Relaxed crystal structures

CsHf2N3 (I4/mmm), relaxed in r2SCAN:
{"group": "I4/mmm", "cell": {"a": 4.214, "c": 10.856}, "sites": [["Cs", "2b", 0, 0, 0.5], ["Hf", "4e", 0, 0, 0.1842], ["N", "4d", 0, 0.5, 0.25], ["N", "2a", 0, 0, 0]]}

CuHf2N3 (R-3m), relaxed in r2SCAN:
{"group": "R-3m", "cell": {"a": 3.275, "c": 24.956}, "sites": [["Cu", "3a", 0, 0, 0], ["Hf", "6c", 0, 0, 0.2238], ["N", "3b", 0, 0, 0.5], ["N", "6c", 0, 0, 0.074]]}

ScHf6N9 (P-31m), relaxed in r2SCAN:
{"group": "P-31m", "cell": {"a": 5.583, "c": 7.801}, "sites": [["Sc", "1a", 0, 0, 0], ["Hf", "6k", 0.3388, 0, 0.3172], ["N", "1b", 0, 0, 0.5], ["N", "2d", "1/3", "2/3", 0.5], ["N", "6k", 0.6866, 0, 0.1931]]}

NaHf2N3 (I4/mmm), relaxed in r2SCAN:
{"group": "I4/mmm", "cell": {"a": 4.016, "c": 11.08}, "sites": [["Na", "2b", 0, 0, 0.5], ["Hf", "4e", 0, 0, 0.1803], ["N", "4d", 0, 0.5, 0.25], ["N", "2a", 0, 0, 0]]}
